Relaxed structures: P63/mmc Mg(10-10) on Pnma MoGe2(001)

4 cells of Mg(10-10) on 3 of MoGe2(001), with [1-210] along [100]; the film is strained by +0.8% and −1.1% in the plane and +0.0% along its normal. The learned potential PET-MAD placed the film on the substrate, for up to three pairs of terminations. DFT then relaxed up to 6 Å on each side of the interface, with the rest of the substrate held and the rest of the film rigid, and the same atoms of each slab alone.

The interface (Ge36Mg40Mo18), relaxed in r2SCAN+rVV10:
94
Lattice="0 6.3339 0 -10.3538 0 0 0 0 40.32" pbc="T T F"
Ge -9.483 5.465 7.397
Ge -6.032 5.465 7.397
Ge -2.581 5.465 7.397
Ge -7.757 0.849 8.15
Ge -4.306 0.849 8.15
Ge -0.854 0.849 8.15
Ge -9.49 2.874 9.186
Ge -6.039 2.874 9.186
Ge -2.587 2.874 9.186
Mo -7.764 4.802 9.408
Mo -4.312 4.802 9.408
Mo -0.861 4.802 9.408
Mo -7.764 1.595 10.697
Mo -4.312 1.595 10.697
Mo -0.861 1.595 10.697
Ge -9.488 5.929 11.029
Ge -6.036 5.929 11.029
Ge -2.585 5.929 11.029
Ge -7.764 4.038 11.846
Ge -4.312 4.038 11.846
Ge -0.861 4.038 11.846
Ge -9.489 2.313 12.539
Ge -6.038 2.313 12.539
Ge -2.587 2.313 12.539
Ge -7.765 0.401 13.321
Ge -4.314 0.401 13.321
Ge -0.863 0.401 13.321
Mo -9.491 4.752 13.662
Mo -6.04 4.752 13.662
Mo -2.588 4.752 13.662
Mo -9.505 1.58 15.011
Mo -6.04 1.588 14.988
Mo -2.574 1.58 15.011
Ge -7.77 3.567 15.345
Ge -4.31 3.567 15.345
Ge -0.863 3.566 15.358
Ge -9.505 5.453 16.142
Ge -6.04 5.457 16.126
Ge -2.576 5.452 16.142
Ge -7.768 0.84 16.779
Ge -4.312 0.84 16.778
Ge -0.863 0.871 16.866
Ge -6.041 2.765 17.575
Ge -9.477 2.716 17.657
Ge -2.604 2.717 17.657
Mo -7.756 4.732 17.939
Mo -4.325 4.732 17.939
Mo -0.863 4.737 17.977
Mo -7.649 1.541 19.178
Mo -4.433 1.541 19.177
Mo -0.865 1.586 19.371
Ge -9.457 6.078 19.372
Ge -2.625 6.077 19.371
Ge -6.04 5.91 19.553
Mg -9.218 3.629 20.355
Mg -2.868 3.628 20.355
Mg -6.041 3.466 20.617
Mg -8.896 1.039 21.583
Mg -3.19 1.034 21.582
Mg -0.866 5.616 21.679
Mg -6.044 0.439 22.029
Mg -0.869 2.587 22.328
Mg -8.645 5.479 23.867
Mg -3.473 5.478 23.865
Mg -8.581 2.418 24.115
Mg -3.54 2.418 24.106
Mg -0.885 0.805 24.827
Mg -6.06 4.025 24.822
Mg -6.06 0.812 25.033
Mg -0.884 4.02 24.981
Mg -8.649 0.822 26.807
Mg -3.472 0.822 26.807
Mg -8.649 3.989 26.807
Mg -3.472 3.989 26.807
Mg -6.06 2.405 27.714
Mg -0.884 2.405 27.714
Mg -6.06 5.572 27.714
Mg -0.884 5.572 27.714
Mg -8.645 2.405 29.569
Mg -3.469 2.405 29.569
Mg -8.645 5.572 29.569
Mg -3.469 5.572 29.569
Mg -6.058 0.821 30.417
Mg -0.881 0.821 30.417
Mg -6.058 3.988 30.417
Mg -0.881 3.988 30.417
Mg -8.644 0.818 32.342
Mg -3.467 0.818 32.342
Mg -8.644 3.985 32.342
Mg -3.467 3.985 32.342
Mg -6.055 2.402 33.107
Mg -0.878 2.402 33.107
Mg -6.055 5.569 33.107
Mg -0.878 5.569 33.107

The strained slab of P63/mmc Mg(10-10) alone (Mg40), relaxed in r2SCAN+rVV10:
40
Lattice="0 6.3339 0 -10.3538 0 0 0 0 25.6" pbc="T T F"
Mg -8.656 0.791 6.918
Mg -3.479 0.791 6.918
Mg -8.656 3.958 6.917
Mg -3.479 3.958 6.917
Mg -6.068 2.375 7.66
Mg -0.891 2.374 7.659
Mg -6.069 5.541 7.659
Mg -0.892 5.541 7.66
Mg -8.66 2.375 9.627
Mg -3.482 2.375 9.627
Mg -8.66 5.541 9.627
Mg -3.483 5.541 9.627
Mg -6.072 0.791 10.477
Mg -0.895 0.791 10.477
Mg -6.072 3.958 10.477
Mg -0.895 3.958 10.477
Mg -8.663 0.791 12.343
Mg -3.486 0.791 12.343
Mg -8.663 3.958 12.343
Mg -3.486 3.958 12.343
Mg -6.075 2.374 13.25
Mg -0.898 2.374 13.25
Mg -6.075 5.541 13.25
Mg -0.898 5.541 13.25
Mg -8.659 2.374 15.105
Mg -3.483 2.374 15.105
Mg -8.659 5.541 15.105
Mg -3.483 5.541 15.105
Mg -6.072 0.79 15.954
Mg -0.895 0.79 15.954
Mg -6.072 3.957 15.954
Mg -0.895 3.957 15.954
Mg -8.658 0.787 17.879
Mg -3.481 0.787 17.879
Mg -8.658 3.954 17.879
Mg -3.481 3.954 17.879
Mg -6.069 2.371 18.644
Mg -0.892 2.371 18.644
Mg -6.069 5.538 18.644
Mg -0.892 5.538 18.644

The interface (Ge36Mg40Mo18), relaxed in r2SCAN+rVV10:
94
Lattice="0 6.3339 0 -10.3538 0 0 0 0 38.4" pbc="T T F"
Ge -9.488 2.786 6.586
Ge -6.037 2.786 6.586
Ge -2.586 2.786 6.586
Mo -7.764 4.567 6.756
Mo -4.313 4.567 6.756
Mo -0.862 4.567 6.756
Ge -9.488 6.027 7.946
Ge -6.036 6.027 7.946
Ge -2.585 6.027 7.946
Mo -7.766 1.639 8.11
Mo -4.314 1.639 8.11
Mo -0.863 1.639 8.11
Ge -7.764 4.159 9.212
Ge -4.313 4.159 9.212
Ge -0.862 4.159 9.212
Ge -9.49 2.371 9.932
Ge -6.039 2.371 9.932
Ge -2.588 2.371 9.932
Ge -7.766 0.433 10.651
Ge -4.314 0.433 10.651
Ge -0.863 0.433 10.651
Mo -9.492 4.759 11.096
Mo -6.04 4.759 11.096
Mo -2.589 4.759 11.096
Mo -9.491 1.585 12.407
Mo -6.04 1.585 12.407
Mo -2.588 1.585 12.407
Ge -7.765 3.568 12.748
Ge -4.314 3.568 12.748
Ge -0.863 3.568 12.748
Ge -9.489 5.473 13.539
Ge -6.04 5.471 13.537
Ge -2.591 5.473 13.539
Ge -7.763 0.853 14.217
Ge -4.317 0.853 14.217
Ge -0.863 0.856 14.178
Ge -9.479 2.79 14.954
Ge -6.042 2.758 14.987
Ge -2.602 2.79 14.954
Mo -7.758 4.729 15.372
Mo -4.323 4.728 15.37
Mo -0.864 4.756 15.386
Mo -0.865 1.69 16.573
Mo -7.766 1.617 16.684
Mo -4.317 1.618 16.686
Ge -9.494 6.021 16.87
Ge -6.041 5.986 16.889
Ge -2.588 6.023 16.866
Ge -7.712 3.993 17.926
Ge -4.372 3.995 17.921
Ge -0.865 4.164 18.014
Ge -9.667 1.988 18.496
Ge -2.414 1.977 18.5
Ge -6.045 1.845 18.66
Mg -8.369 6.283 19.576
Mg -3.757 6.283 19.564
Mg -3.512 3.274 20.444
Mg -6.063 4.636 20.446
Mg -8.621 3.292 20.454
Mg -0.893 4.92 20.723
Mg -0.882 1.622 20.865
Mg -6.066 1.416 21.262
Mg -8.62 5.165 22.679
Mg -3.531 5.163 22.669
Mg -8.642 1.847 23
Mg -3.506 1.847 22.998
Mg -0.899 3.467 23.591
Mg -0.899 0.25 23.721
Mg -6.076 3.463 23.651
Mg -6.075 0.221 23.92
Mg -8.664 0.281 25.629
Mg -3.487 0.281 25.629
Mg -8.664 3.447 25.629
Mg -3.487 3.447 25.629
Mg -6.075 1.864 26.536
Mg -0.898 1.864 26.536
Mg -6.075 5.031 26.536
Mg -0.898 5.031 26.536
Mg -8.66 1.864 28.391
Mg -3.483 1.864 28.391
Mg -8.66 5.031 28.391
Mg -3.483 5.031 28.391
Mg -6.073 0.28 29.239
Mg -0.896 0.28 29.239
Mg -6.073 3.447 29.239
Mg -0.896 3.447 29.239
Mg -8.659 0.277 31.164
Mg -3.482 0.277 31.164
Mg -8.659 3.444 31.164
Mg -3.482 3.444 31.164
Mg -6.07 1.861 31.929
Mg -0.893 1.861 31.929
Mg -6.07 5.028 31.929
Mg -0.893 5.028 31.929
